Relaxed surfaces of GeHgAg2Te4 (P-42m)

Miller indices refer to the conventional cell with roughly a = 6.3 Å, c = 18.9 Å. A slab's termination, or an adsorbate's site, needn't be the most stable one. Unless it was free, the lattice is the bulk crystal's, which may come from another functional.

A (001) slab (6 Ag, 3 Ge, 3 Hg and 12 Te atoms), relaxed in r2SCAN+rVV10:
24
Lattice="6.3254 0 0 0 6.3254 0 0 0 33.4474" pbc="T T F"
Hg 0 3.163 8.74
Te 4.645 1.137 8.87
Te 1.681 5.189 8.87
Ag 3.163 3.163 10.256
Ge 0 0 10.625
Te 1.493 1.674 11.949
Te 4.833 4.651 11.949
Ag 3.163 0 13.328
Ag 0 3.163 13.785
Te 4.753 1.414 15.152
Te 1.572 4.911 15.152
Ge 0 0 16.724
Hg 3.163 3.163 16.724
Te 1.414 1.572 18.296
Te 4.911 4.753 18.296
Ag 3.163 0 19.662
Ag 0 3.163 20.12
Te 4.651 1.493 21.498
Te 1.674 4.833 21.498
Ge 0 0 22.822
Ag 3.163 3.163 23.191
Te 1.137 1.681 24.578
Te 5.189 4.645 24.578
Hg 3.163 0 24.708

A (214) slab (30 Ag, 15 Ge, 15 Hg and 60 Te atoms), relaxed in r2SCAN+rVV10 with the first 44 atoms held:
120
Lattice="14.1439 0 0 5.6576 22.1548 0 0 0 26.3002" pbc="T T F"
Ag 2.829 3.769 10.995
Ag 12.73 14.763 11.045
Te 7.705 2.013 11.187
Te 3.511 13.182 11.248
Ge 5.658 0.407 11.347
Ag 15.558 11.401 11.397
Te 16.28 20.845 11.495
Te 6.474 9.68 11.639
Hg 4.243 7.946 11.804
Hg 14.144 19.024 11.804
Te 9.157 6.286 12.094
Te 4.907 17.173 12.064
Ag 7.072 4.492 12.211
Te 7.804 13.829 12.336
Ge 16.973 15.485 12.261
Te 12.097 2.76 12.446
Ag 9.901 1.129 12.563
Ag 5.658 12.123 12.613
Te 10.499 10.365 12.792
Te 6.35 21.611 12.785
Ge 8.486 8.668 13.02
Hg 18.387 19.746 13.02
Te 13.473 6.897 13.123
Te 9.237 17.91 13.305
Ag 11.315 5.214 13.427
Ag 7.072 16.208 13.477
Te 2.047 3.457 13.619
Te 11.998 14.627 13.68
Ge 14.144 1.852 13.779
Ag 9.901 12.845 13.829
Te 4.965 0.134 13.927
Te 14.96 11.125 14.071
Hg 12.73 9.391 14.236
Hg 8.486 20.468 14.236
Te 3.5 7.731 14.526
Te 13.394 18.618 14.496
Ag 15.558 5.936 14.643
Ge 11.315 16.93 14.693
Te 16.29 15.274 14.768
Te 6.439 4.205 14.878
Ag 4.243 2.574 14.995
Ag 14.144 13.568 15.045
Te 9.179 0.901 15.217
Te 4.841 11.81 15.224
Te 6.956 3.757 6.958
Te 16.24 14.246 7.205
Te 15.374 21.942 7.209
Te 5.494 10.996 7.495
Te 17.846 18.795 7.803
Te 8.12 7.552 7.898
Ge 15.229 12.098 8.345
Te 6.593 14.933 8.264
Te 13.461 0.507 8.546
Ag 8.552 1.927 8.514
Ag 5.65 2.011 8.48
Hg 16.289 16.666 8.472
Ge 6.716 5.616 8.629
Te 9.32 11.876 8.559
Ag 4.406 13.265 8.577
Ag 3.157 10.59 8.68
Ag 13.308 21.305 8.691
Ge 17.119 21.08 8.942
Te 12.363 8.181 9.004
Te 7.798 19.339 8.992
Ag 7.459 9.957 9.105
Hg 5.826 17.422 9.339
Te 10.567 3.615 9.434
Te 15.005 4.949 9.401
Hg 10.343 6.342 9.411
Te 10.586 15.532 9.395
Ge 8.496 13.999 9.829
Ag 13.23 2.923 9.878
Te 3.602 1.229 10.003
Ag 11.108 10.42 10.078
Te 13.281 12.296 10.071
Ag 6.986 21.678 10.098
Te 16.149 8.814 10.419
Hg 9.504 17.831 10.452
Te 11.814 20.096 10.488
Te 5.035 5.466 10.555
Ge 14.124 7.074 10.582
Te 14.896 16.451 10.902
Ge 2.858 10.105 15.422
Te 7.617 8.235 15.489
Hg 12.593 21.141 15.589
Te 17.584 19.158 15.688
Hg 17.205 21.823 16.032
Ag 5.396 6.469 16.08
Hg 7.337 10.905 16.081
Te 6.188 15.99 16.105
Ge 8.493 3.364 16.197
Te 10.616 4.902 16.164
Ag 15.291 17.46 16.163
Te 13.523 1.576 16.425
Ag 10.013 7.516 16.412
Ag 4.073 14.169 16.457
Te 9.39 12.588 16.587
Ag 8.649 15.215 16.831
Ag 13.124 4.233 16.944
Te 7.748 19.711 16.921
Te 12.094 9.095 16.969
Te 10.836 16.789 17.229
Hg 1.624 0.175 17.277
Te 15.291 5.709 17.447
Ge 5.434 18.174 17.431
Te 13.135 13.134 17.619
Ag 10.399 19.486 17.611
Te 3.439 2.239 17.668
Ag 14.575 8.336 17.693
Ag 13.348 15.896 17.782
Te 2.615 9.893 18.002
Hg 15.737 12.462 18.245
Ge 11.22 11.35 18.253
Hg 5.904 1.233 18.364
Te 12.54 20.894 18.375
Te 5.443 5.603 18.699
Te 7.407 3.64 18.76
Te 15.606 16.859 18.833
Te 17.256 14.62 19.002
Ge 2.869 4.466 19.118

A (111) slab (18 Ag, 9 Ge, 9 Hg and 36 Te atoms), relaxed in r2SCAN+rVV10 with the first 24 atoms held:
72
Lattice="8.9454 0 0 4.4727 19.5655 0 0 0 26.4561" pbc="T T F"
Te 2.158 2.614 11.642
Te 6.787 2.614 11.642
Te 4.473 12.368 11.554
Te 8.945 12.332 11.707
Ag 4.473 4.038 11.976
Ge 8.945 4.038 11.976
Ag 6.709 13.915 11.998
Ag 11.182 13.915 11.998
Te 4.473 18.569 12.973
Te 2.191 8.905 13.119
Te 6.755 8.905 13.119
Te 8.945 18.516 13.197
Ag 2.236 0.538 13.451
Ag 6.709 0.538 13.451
Ag 4.473 10.415 13.473
Ge 8.945 10.415 13.473
Te 8.945 5.048 14.464
Te 6.824 14.965 14.542
Te 11.067 14.965 14.542
Te 4.473 5.027 14.552
Hg 2.236 6.715 14.902
Hg 6.709 6.715 14.902
Hg 4.473 16.498 14.902
Ge 8.945 16.498 14.902
Te 2.432 3.696 7.104
Te 6.513 3.696 7.104
Te 4.473 12.936 7.216
Te 8.945 13.664 7.48
Ge 4.473 4.534 8.303
Ag 6.476 14.33 8.335
Ag 11.414 14.33 8.335
Ag 8.945 3.754 8.421
Te 2.303 9.893 8.538
Te 6.642 9.893 8.538
Te 4.473 19.337 8.533
Te 4.473 0.461 8.762
Ag 1.957 1.639 9.052
Ag 6.989 1.639 9.052
Ag 8.945 11.476 9.067
Ge 4.473 11.247 9.183
Te 8.945 5.981 10.18
Te 4.473 6.206 10.235
Te 6.643 16.139 10.303
Te 11.248 16.139 10.303
Hg 2.047 7.934 10.44
Hg 6.898 7.934 10.44
Hg 8.945 17.884 10.367
Ge 4.473 17.654 10.511
Te 8.945 11.478 15.854
Te 2.214 1.748 15.964
Te 6.732 1.748 15.964
Te 4.473 11.256 16.07
Ge 4.473 3.003 16.312
Ag 6.624 12.948 16.448
Ag 11.267 12.948 16.448
Ag 8.945 3.318 16.745
Ag 6.785 18.885 17.074
Ag 11.106 18.885 17.074
Ag 8.945 9.141 17.157
Te 8.945 17.285 17.378
Te 2.375 7.921 17.481
Te 6.57 7.921 17.481
Te 4.473 17.526 17.518
Ge 4.473 9.606 18.171
Hg 2.147 5.424 18.603
Hg 6.798 5.424 18.603
Hg 8.945 14.678 18.744
Te 4.473 3.803 18.792
Te 6.402 13.73 19.081
Te 11.489 13.73 19.081
Te 8.945 3.99 19.413
Ge 4.473 15.613 19.467

A (110) slab (18 Ag, 9 Ge, 9 Hg and 36 Te atoms), relaxed in r2SCAN+rVV10:
72
Lattice="8.9454 0 0 0 19.0474 0 0 0 27.8181" pbc="T T F"
Te 4.309 1.301 7.248
Te 4.141 7.62 7.239
Te 4.801 14.038 7.353
Hg 5.667 9.559 8.14
Ag 5.777 3.009 8.605
Ag 3.156 15.684 8.58
Te 2.596 4.58 9.061
Te 2.694 11.166 9.131
Te 6.193 17.308 9.117
Te 6.902 5.338 9.152
Ge 4.196 0.046 9.42
Te 1.893 17.835 9.428
Ge 4.465 6.329 9.458
Te 6.952 11.419 9.576
Ge 4.636 12.908 9.591
Ag 0.67 12.556 10.105
Hg 7.929 18.957 10.258
Ag 0.431 5.298 10.498
Ag 6.944 3.57 11.331
Te 4.709 1.651 11.515
Ag 2.499 3.339 11.509
Hg 2.29 9.761 11.494
Ag 2.202 16.012 11.473
Hg 6.772 9.41 11.64
Ag 6.533 16.086 11.565
Te 0.165 7.798 11.694
Te 4.444 7.824 11.68
Te 4.39 14.322 11.748
Te 0.153 1.726 11.848
Te 8.823 14.398 11.829
Ge 0.075 0.059 13.909
Hg 4.462 0.169 13.909
Te 2.14 4.718 13.909
Te 6.898 4.807 13.909
Ag 4.501 6.133 13.909
Ge 0.068 6.364 13.909
Te 6.805 11.139 13.909
Te 2.129 11.261 13.909
Ag 4.53 12.647 13.909
Ge 8.908 12.844 13.909
Te 2.193 17.501 13.909
Te 6.882 17.553 13.909
Te 0.153 1.726 15.971
Te 8.823 14.398 15.989
Te 0.165 7.798 16.124
Te 4.444 7.824 16.138
Te 4.39 14.322 16.07
Hg 6.772 9.41 16.178
Te 4.709 1.651 16.304
Ag 2.499 3.339 16.309
Hg 2.29 9.761 16.324
Ag 2.202 16.012 16.345
Ag 6.533 16.086 16.253
Ag 6.944 3.57 16.487
Ag 0.431 5.298 17.32
Hg 7.929 18.957 17.56
Ag 0.67 12.556 17.713
Te 6.952 11.419 18.242
Ge 4.636 12.908 18.227
Ge 4.196 0.046 18.398
Ge 4.465 6.329 18.36
Te 1.893 17.835 18.39
Te 6.902 5.338 18.666
Te 2.694 11.166 18.687
Te 6.193 17.308 18.701
Te 2.596 4.58 18.758
Ag 5.777 3.009 19.213
Ag 3.156 15.684 19.238
Hg 5.667 9.559 19.678
Te 4.801 14.038 20.465
Te 4.309 1.301 20.57
Te 4.141 7.62 20.579

A (110) slab (30 Ag, 15 Ge, 15 Hg and 60 Te atoms), relaxed in r2SCAN+rVV10:
120
Lattice="8.9454 0 0 0 19.0474 0 0 0 36.7635" pbc="T T F"
Te 4.08 1.284 7.243
Te 4.29 7.762 7.25
Te 4.89 14.06 7.421
Hg 5.839 9.659 8.204
Ag 5.652 2.93 8.57
Ag 3.058 15.563 8.592
Te 2.668 4.67 8.981
Te 6.134 17.355 9.045
Te 6.931 5.189 9.128
Te 2.742 11.289 9.154
Ge 4.58 6.376 9.411
Te 1.77 17.727 9.391
Ge 4.049 19.031 9.392
Te 7.198 11.49 9.607
Ge 4.838 12.843 9.63
Ag 0.517 5.625 10.244
Ag 1.712 13.457 10.344
Hg 7.802 18.991 10.317
Ag 6.745 3.388 11.266
Ag 2.378 3.401 11.392
Hg 2.352 9.735 11.401
Te 4.515 1.59 11.5
Ag 1.995 15.966 11.513
Ag 6.417 16.22 11.517
Te 4.533 7.857 11.642
Hg 6.821 9.519 11.653
Te 0.173 7.844 11.784
Te 8.573 14.243 11.846
Te 4.377 14.328 11.758
Te 0.078 1.699 11.928
Te 2.126 4.704 13.826
Te 6.803 4.759 13.754
Ag 4.448 6.16 13.848
Hg 4.436 0.045 13.869
Ge 0.009 6.252 13.901
Te 2.133 11.221 13.861
Te 2.122 17.435 13.868
Te 6.827 17.499 13.906
Ge 0.015 0.012 13.981
Te 6.738 11.158 13.971
Ag 4.462 12.707 13.971
Ge 8.889 12.766 13.963
Ag 6.739 3.22 16.037
Te 0.016 1.565 16.092
Ag 2.272 3.15 16.112
Te 8.933 7.725 16.132
Hg 2.201 9.494 16.095
Te 0.002 14.226 16.114
Ag 2.249 15.839 16.119
Ag 6.719 15.838 16.122
Te 4.414 7.707 16.163
Hg 6.652 9.399 16.186
Te 4.48 14.217 16.24
Te 4.514 1.559 16.251
Te 2.302 4.713 18.382
Te 6.577 4.703 18.382
Ag 8.905 6.126 18.382
Ge 4.438 6.199 18.382
Te 2.296 11.171 18.382
Te 6.66 11.174 18.382
Ag 0.01 12.712 18.382
Ge 4.475 12.749 18.382
Te 2.381 17.429 18.382
Te 6.588 17.427 18.382
Hg 0.013 18.957 18.382
Ge 4.486 19.039 18.382
Te 4.514 1.559 20.513
Te 4.48 14.217 20.524
Te 4.414 7.707 20.601
Te 8.933 7.725 20.632
Hg 6.652 9.399 20.577
Te 0.002 14.226 20.65
Ag 2.249 15.839 20.645
Ag 6.719 15.838 20.641
Te 0.016 1.565 20.671
Ag 2.272 3.15 20.652
Ag 6.739 3.22 20.726
Hg 2.201 9.494 20.668
Ge 0.015 0.012 22.782
Te 6.738 11.158 22.793
Ag 4.462 12.707 22.793
Ge 8.889 12.766 22.801
Hg 4.436 0.045 22.894
Te 2.126 4.704 22.937
Ag 4.448 6.16 22.916
Ge 0.009 6.252 22.862
Te 2.133 11.221 22.902
Te 2.122 17.435 22.896
Te 6.827 17.499 22.857
Te 6.803 4.759 23.01
Te 0.078 1.699 24.836
Te 8.573 14.243 24.917
Te 0.173 7.844 24.979
Te 4.377 14.328 25.005
Te 4.533 7.857 25.122
Hg 6.821 9.519 25.111
Ag 6.417 16.22 25.247
Te 4.515 1.59 25.264
Ag 1.995 15.966 25.251
Ag 2.378 3.401 25.371
Hg 2.352 9.735 25.363
Ag 6.745 3.388 25.498
Ag 1.712 13.457 26.419
Hg 7.802 18.991 26.447
Ag 0.517 5.625 26.52
Ge 4.838 12.843 27.134
Te 7.198 11.49 27.157
Ge 4.58 6.376 27.353
Te 1.77 17.727 27.372
Ge 4.049 19.031 27.372
Te 6.931 5.189 27.636
Te 2.742 11.289 27.609
Te 6.134 17.355 27.719
Te 2.668 4.67 27.783
Ag 5.652 2.93 28.194
Ag 3.058 15.563 28.172
Hg 5.839 9.659 28.559
Te 4.89 14.06 29.342
Te 4.08 1.284 29.521
Te 4.29 7.762 29.513

A (215) slab (30 Ag, 15 Ge, 15 Hg and 60 Te atoms), relaxed in r2SCAN+rVV10 with the first 44 atoms held:
120
Lattice="14.1439 0 0 0 23.7245 0 0 0 25.6732" pbc="T T F"
Ag 8.486 3.351 10.907
Te 12.131 9.297 10.941
Te 12.008 21.282 10.858
Ge 8.486 15.135 10.965
Te 13.462 13.495 11.209
Te 13.362 1.624 11.278
Hg 9.901 7.589 11.283
Hg 9.901 19.451 11.283
Ge 11.315 0.043 11.602
Te 0.671 5.968 11.742
Ag 11.315 11.827 11.66
Te 0.75 17.654 11.755
Te 2.136 22.074 11.925
Ag 12.73 4.194 12.042
Te 2.013 10.097 12.019
Ag 12.73 15.979 12.1
Ge 0 8.432 12.419
Hg 0 20.294 12.419
Te 3.61 2.496 12.453
Te 3.511 14.427 12.464
Ag 1.414 0.886 12.738
Te 4.987 6.681 12.703
Ag 1.414 12.67 12.795
Te 4.907 18.481 12.867
Te 6.35 22.969 13.129
Ag 2.829 5.038 13.178
Te 6.474 10.983 13.212
Ge 2.829 16.822 13.236
Te 7.705 3.31 13.549
Te 7.804 15.182 13.48
Hg 4.243 9.275 13.555
Hg 4.243 21.138 13.555
Ge 5.658 1.729 13.873
Ag 5.658 13.513 13.931
Te 9.157 7.654 14.013
Te 9.237 19.341 14.026
Te 10.622 0.036 14.196
Ag 7.072 5.881 14.314
Te 10.499 11.783 14.29
Ag 7.072 17.665 14.372
Te 12.097 4.183 14.724
Ge 8.486 10.119 14.69
Te 11.998 16.114 14.735
Hg 8.486 21.981 14.69
Te 12.74 3.078 6.929
Te 12.673 14.065 7.104
Te 13.533 18.74 7.376
Te 13.834 6.946 7.476
Te 1.231 11.317 7.746
Te 1.223 22.818 7.725
Te 2.378 15.227 8.237
Hg 12.167 16.562 8.219
Te 2.403 3.124 8.367
Ge 12.382 5.117 8.352
Te 3.978 7.5 8.528
Te 3.722 19.612 8.541
Ag 0.23 1.471 8.702
Ag 11.417 1.551 8.655
Ag 13.526 21.11 8.653
Ag 13.9 9.33 8.834
Ge 0.458 13.566 8.807
Hg 1.541 17.845 8.923
Te 5.003 23.577 8.858
Ag 11.164 13.075 9.045
Hg 1.924 5.703 9.181
Te 6.464 4.308 9.253
Te 6.641 15.918 9.298
Ag 2.852 9.831 9.394
Ge 3.034 21.995 9.382
Te 7.804 8.168 9.497
Te 4.794 11.753 9.595
Te 7.907 20.311 9.59
Ag 4.583 2.394 9.853
Ag 4.425 14.415 9.859
Te 9.319 0.748 10.121
Hg 5.877 18.518 10.135
Ge 5.789 6.632 10.194
Te 10.72 5 10.291
Te 8.896 12.63 10.311
Ag 7.062 22.74 10.451
Ag 6.983 10.495 10.556
Te 10.569 16.751 10.555
Te 13.237 8.13 14.911
Ag 9.859 2.594 15.167
Hg 12.937 10.841 15.233
Te 13.472 20.147 15.162
Hg 13.017 22.84 15.215
Ag 9.774 14.403 15.308
Te 0.675 1.147 15.459
Ge 11.307 18.532 15.514
Te 0.909 12.537 15.56
Ag 0.152 15.113 15.649
Te 1.898 4.937 15.836
Ag 10.991 6.467 15.772
Te 2.255 16.797 15.786
Ag 1.538 7.62 15.9
Ag 1.769 19.409 16.033
Te 3.582 9.288 16.32
Hg 2.919 23.581 16.282
Te 3.86 21.03 16.391
Te 5.145 1.626 16.477
Ag 4.323 4.189 16.592
Te 4.78 13.324 16.565
Ge 13.86 3.582 16.653
Ag 4.695 16.027 16.708
Ag 6.1 8.622 17.002
Te 6.342 5.901 17.097
Te 6.529 17.922 17.125
Te 8.31 10.094 17.262
Hg 7.371 12.797 17.324
Hg 7.638 0.687 17.402
Ge 2.784 11.657 17.398
Te 8.219 21.744 17.508
Ge 8.684 5.111 17.695
Ag 9.039 16.989 17.671
Te 9.466 2.686 17.971
Te 9.424 14.37 18.019
Te 10.908 18.886 17.958
Ge 5.934 20.33 18.172
Te 10.362 6.747 18.421

A (113) slab (18 Ag, 9 Ge, 9 Hg and 36 Te atoms), relaxed in r2SCAN+rVV10 with the first 24 atoms held:
72
Lattice="8.9454 0 0 4.4727 23.2991 0 0 0 22.8008" pbc="T T F"
Te 4.473 2.539 10.857
Te 8.945 2.487 10.931
Te 8.945 10.416 10.894
Te 4.473 18.213 10.871
Te 4.473 10.326 11.022
Te 6.824 14.284 10.979
Te 11.067 14.284 10.979
Te 6.631 22.06 10.986
Te 11.26 22.06 10.986
Te 2.282 6.619 11.051
Te 6.664 6.619 11.051
Te 8.945 18.081 11.059
Ge 4.473 23.256 11.828
Ag 8.945 23.256 11.828
Hg 2.236 3.922 11.886
Hg 6.709 3.922 11.886
Ge 4.473 7.887 11.944
Ag 8.945 7.887 11.944
Ag 6.709 11.686 11.884
Ag 11.182 11.686 11.884
Hg 4.473 15.572 11.886
Ge 8.945 15.572 11.886
Ag 6.709 19.457 11.888
Ag 11.182 19.457 11.888
Te 2.399 1.408 7.198
Te 6.547 1.408 7.198
Te 4.473 5.079 7.204
Te 2.117 9.239 7.235
Te 6.828 9.239 7.235
Te 8.945 12.787 7.199
Te 6.558 16.911 7.215
Te 11.333 16.911 7.215
Te 4.473 20.544 7.2
Te 8.945 5.045 7.27
Te 8.945 20.936 7.509
Te 4.473 13.005 7.711
Ag 8.945 2.44 8.13
Hg 2.165 6.543 8.127
Hg 6.78 6.543 8.127
Hg 8.945 18.232 8.139
Ge 4.473 2.632 8.172
Ag 4.473 10.334 8.239
Ag 6.833 14.299 8.179
Ag 11.058 14.299 8.179
Ge 4.473 18.142 8.24
Ag 6.551 22.109 8.187
Ag 11.34 22.109 8.187
Ge 8.945 10.408 8.286
Te 8.945 15.636 14.533
Te 4.473 23.219 14.534
Te 4.473 7.873 14.558
Te 8.945 23.031 14.645
Te 8.945 7.544 14.749
Te 2.476 11.767 14.675
Te 6.469 11.767 14.675
Te 4.473 15.43 14.733
Te 6.921 19.595 14.683
Te 10.97 19.595 14.683
Te 2.089 4.079 14.766
Te 6.856 4.079 14.766
Hg 2.331 1.387 14.943
Hg 6.614 1.387 14.943
Hg 8.945 12.881 14.904
Ag 4.473 5.241 14.957
Ag 2.121 9.134 14.983
Ag 6.825 9.134 14.983
Ag 6.64 16.964 14.951
Ag 11.25 16.964 14.951
Ag 4.473 20.542 15.094
Ge 4.473 13.072 16.048
Ge 8.945 5.264 16.124
Ge 8.945 20.613 16.108

A (213) slab (24 Ag, 12 Ge, 12 Hg and 48 Te atoms), relaxed in r2SCAN+rVV10 with the first 48 atoms held:
96
Lattice="14.1439 0 0 -2.8288 20.8523 0 0 0 23.527" pbc="T T F"
Ag 4.243 0.551 9.826
Hg 1.414 4.029 9.825
Ag 12.73 7.508 9.823
Hg 7.072 14.456 9.825
Te 9.179 16.335 9.809
Ag 4.243 18.023 9.784
Te 6.328 2.347 9.92
Te 3.645 5.771 9.863
Te 0.682 9.295 9.883
Ag 9.901 10.888 9.866
Te 12.065 12.599 9.893
Te 6.439 19.657 9.857
Te 10.644 2.834 11.012
Te 4.975 9.81 11.039
Te -0.693 16.876 11.022
Ag 8.486 1.126 11.118
Ge 5.658 4.605 11.117
Te 7.67 6.317 11.089
Ag 2.829 8.083 11.115
Hg 11.315 15.031 11.117
Ge 8.486 18.598 11.076
Te 10.534 20.212 11.104
Ge 0 11.464 11.158
Te 2.078 13.163 11.159
Ag 12.73 1.702 12.41
Hg 9.901 5.181 12.409
Te 12.131 6.922 12.447
Ag 7.072 8.659 12.407
Ag 4.243 12.039 12.45
Hg 1.414 15.607 12.409
Te 3.522 17.487 12.393
Ag -1.414 19.174 12.368
Te 0.782 20.808 12.441
Te 0.671 3.498 12.503
Te 9.169 10.446 12.467
Te 6.408 13.75 12.477
Te 4.987 3.985 13.596
Te -0.682 10.961 13.623
Te 7.794 18.027 13.606
Te 7.705 0.511 13.688
Ag 2.829 2.278 13.702
Ge 0 5.756 13.701
Te 2.013 7.468 13.672
Ag 11.315 9.235 13.699
Ge 8.486 12.615 13.742
Te 10.565 14.314 13.743
Hg 5.658 16.182 13.701
Ge 2.829 19.75 13.66
Te 9.89 4.853 6.997
Te 6.811 8.646 6.964
Te 4.246 11.605 6.978
Te -1.576 18.76 7.016
Te 12.44 1.766 7.055
Te 1.141 15.652 7.106
Ag 5.392 6.837 8.217
Ag 2.271 10.488 8.221
Hg 7.871 3.753 8.284
Hg -0.474 13.97 8.27
Te 2.25 1.799 8.441
Te -0.593 5.387 8.379
Ag 8.305 6.773 8.373
Te 7.969 12.174 8.434
Te 2.224 19.225 8.374
Ag 8.417 20.705 8.41
Ag 0.114 0.15 8.5
Te 5.086 15.795 8.476
Ag 10.419 18.398 8.548
Ge 11.634 3.659 8.647
Ge 0.193 17.675 8.552
Ge 5.979 10.483 8.651
Hg 3.37 13.693 8.668
Te 10.199 8.256 9.744
Ag 7.488 3.179 14.342
Ag 1.806 10.123 14.299
Hg 10.294 17.038 14.335
Hg 4.527 6.57 14.35
Ag -1.065 13.5 14.387
Ag 7.287 20.496 14.474
Te 11.999 1.389 15.102
Te 6.417 8.335 15.12
Te -2.037 18.908 15.105
Te 9.324 4.999 15.176
Te 3.675 11.811 15.171
Te 0.927 15.089 15.152
Hg 0.482 17.762 15.65
Ag 11.798 4.064 15.68
Ag 6.151 11.021 15.712
Te 2.454 19.539 16.182
Te 1.627 2.431 16.309
Te 0.175 4.808 16.284
Te 10.1 9.411 16.294
Te 8.62 11.766 16.401
Te 5.181 15.605 16.371
Ge 13.933 0.387 16.581
Ge 8.382 7.227 16.58
Ge 3.131 14.05 16.647

A (221) slab (30 Ag, 15 Ge, 15 Hg and 60 Te atoms), relaxed in r2SCAN+rVV10 with the first 43 atoms held:
120
Lattice="8.9454 0 0 4.4727 38.3564 0 0 0 25.4128" pbc="T T F"
Ge 4.473 24.602 10.786
Ag 8.945 24.602 10.786
Te 4.473 6.97 10.921
Te 8.945 6.959 11.012
Hg 2.236 8.676 11.168
Hg 6.709 8.676 11.168
Te 6.664 29.566 11.369
Te 11.227 29.566 11.369
Ge 4.473 31.107 11.55
Ag 8.945 31.107 11.55
Te 4.473 13.391 11.642
Te 8.945 13.372 11.798
Ag 2.236 14.979 11.908
Ag 6.709 14.979 11.908
Te 6.594 35.749 12.094
Te 11.297 35.749 12.094
Te 4.473 19.713 12.348
Ge 4.473 37.313 12.278
Hg 8.945 37.313 12.278
Te 8.945 19.686 12.576
Ag 6.709 21.291 12.649
Ag 11.182 21.291 12.649
Te 2.158 3.71 12.836
Te 6.787 3.71 12.836
Ag 4.473 5.163 13.007
Ge 8.945 5.163 13.007
Te 4.473 25.887 13.143
Te 8.945 25.877 13.233
Hg 6.709 27.594 13.389
Hg 11.182 27.594 13.389
Te 2.191 10.127 13.59
Te 6.755 10.127 13.59
Ag 4.473 11.668 13.771
Ge 8.945 11.668 13.771
Te 4.473 32.308 13.863
Te 8.945 32.29 14.019
Ag 6.709 33.896 14.129
Ag 11.182 33.896 14.129
Te 2.121 16.31 14.316
Te 6.824 16.31 14.316
Hg 4.473 17.874 14.499
Ge 8.945 17.874 14.499
Te 8.945 0.274 14.569
Te 4.473 13.361 7.292
Te 8.945 14.061 7.541
Te 6.996 36.046 7.703
Te 10.895 36.046 7.703
Te 4.473 19.664 7.833
Te 8.945 20.585 7.845
Ge 8.945 37.784 8.028
Te 2.389 4.15 8.104
Te 6.556 4.15 8.104
Ag 2.482 14.878 8.255
Ag 6.463 14.878 8.255
Hg 4.473 37 8.403
Te 8.945 26.31 8.497
Ag 2.502 21.269 8.682
Ag 6.444 21.269 8.682
Te 4.473 26.165 8.684
Te 2.325 10.472 9.036
Te 6.62 10.472 9.036
Ge 4.473 5.153 9.095
Ag 8.945 4.943 9.164
Ag 8.945 12.047 9.352
Te 4.473 32.544 9.423
Te 8.945 32.785 9.401
Ge 4.473 11.931 9.459
Hg 6.773 27.552 9.489
Hg 11.117 27.552 9.489
Hg 8.945 18.756 9.829
Ag 6.671 34.178 9.805
Ag 11.22 34.178 9.805
Te 2.258 16.93 9.969
Te 6.687 16.93 9.969
Ge 4.473 18.375 10.074
Te 4.473 0.861 10.237
Te 8.945 0.723 10.311
Ag 2.178 2.473 10.354
Ag 6.767 2.473 10.354
Te 6.633 23.144 10.585
Te 11.258 23.144 10.585
Te 4.473 0.31 14.709
Ag 2.216 1.928 14.977
Ag 6.729 1.928 14.977
Te 6.69 22.781 14.998
Te 11.201 22.781 14.998
Ge 8.945 24.067 15.204
Te 8.945 6.472 15.286
Te 4.473 6.538 15.428
Ag 4.473 30.113 15.405
Ag 4.473 24.397 15.618
Hg 2.11 8.366 15.836
Hg 6.836 8.366 15.836
Ag 2.225 14.081 15.821
Ag 6.721 14.081 15.821
Te 6.883 29.044 15.835
Te 11.008 29.044 15.835
Hg 4.473 36.252 16.088
Te 8.945 12.581 16.197
Ag 6.855 20.406 16.235
Ag 11.036 20.406 16.235
Te 4.473 12.7 16.341
Ge 8.945 30.846 16.283
Te 6.953 35.127 16.621
Te 10.938 35.127 16.621
Ag 8.945 4.12 16.679
Ge 4.473 4.353 16.741
Ge 8.945 36.905 16.707
Te 8.945 18.819 16.879
Te 4.473 19.291 16.881
Hg 6.652 26.687 17.233
Hg 11.239 26.687 17.233
Te 2.406 3.121 17.506
Te 6.539 3.121 17.506
Te 8.945 25.08 17.611
Ag 8.945 10.318 17.775
Te 4.473 25.395 18.181
Te 2.444 9.304 18.375
Te 6.502 9.304 18.375
Ge 4.473 11.122 18.539

A (110) slab (18 Ag, 9 Ge, 9 Hg and 36 Te atoms), relaxed in r2SCAN+rVV10 with the first 24 atoms held:
72
Lattice="8.9454 0 0 0 19.0474 0 0 0 25.6967" pbc="T T F"
Ge 0 0 11.673
Hg 4.473 0 11.673
Te 2.158 4.786 11.673
Te 6.787 4.786 11.673
Ge 0 6.248 11.673
Ag 4.473 6.249 11.673
Te 2.191 11.247 11.673
Te 6.755 11.247 11.673
Ge 0 12.799 11.673
Ag 4.473 12.799 11.673
Te 2.121 17.472 11.673
Te 6.824 17.472 11.673
Te 0 1.575 13.794
Te 0 14.261 13.831
Ag 2.236 3.178 13.909
Ag 6.709 3.178 13.909
Te 0 7.8 13.864
Hg 2.236 9.524 13.909
Hg 6.709 9.524 13.909
Ag 2.236 15.869 13.909
Ag 6.709 15.869 13.909
Te 4.473 1.575 14.024
Te 4.473 7.8 13.955
Te 4.473 14.261 13.987
Te 2.413 11.157 6.901
Te 6.533 11.157 6.901
Te 2.406 4.742 6.981
Te 6.539 4.742 6.981
Ge 4.473 12.917 7.02
Te 2.5 17.364 7.103
Te 6.446 17.364 7.103
Ge 4.473 0.123 7.227
Ag 0 12.166 7.684
Hg 0 18.36 7.74
Ag 0 5.63 7.925
Ge 4.473 5.88 7.877
Hg 2.112 9.752 9.223
Hg 6.834 9.752 9.223
Te 4.473 1.645 9.428
Ag 2.192 3.252 9.355
Ag 6.754 3.252 9.355
Te 4.473 7.912 9.43
Te 4.473 14.229 9.356
Ag 2.265 15.849 9.414
Ag 6.68 15.849 9.414
Te 0 1.521 9.526
Te 0 14.226 9.498
Te 0 7.825 9.56
Te 2.227 4.922 16.102
Te 6.718 4.922 16.102
Ge 4.473 6.235 16.126
Te 2.176 11.359 16.072
Te 6.77 11.359 16.072
Ge 4.473 12.727 16.09
Te 2.268 17.529 16.106
Te 6.678 17.529 16.106
Ge 4.473 18.982 16.112
Hg 0 0.273 16.371
Ag 0 13.247 16.424
Ag 0 6.61 16.463
Ag 2.47 2.75 17.655
Ag 6.476 2.75 17.655
Ag 2.328 15.336 17.672
Ag 6.617 15.336 17.672
Hg 2.177 9.172 17.754
Hg 6.769 9.172 17.754
Te 4.473 7.657 18.334
Te 4.473 1.121 18.401
Te 4.473 13.838 18.385
Te 0 1.949 18.494
Te 0 14.575 18.741
Te 0 7.982 18.847
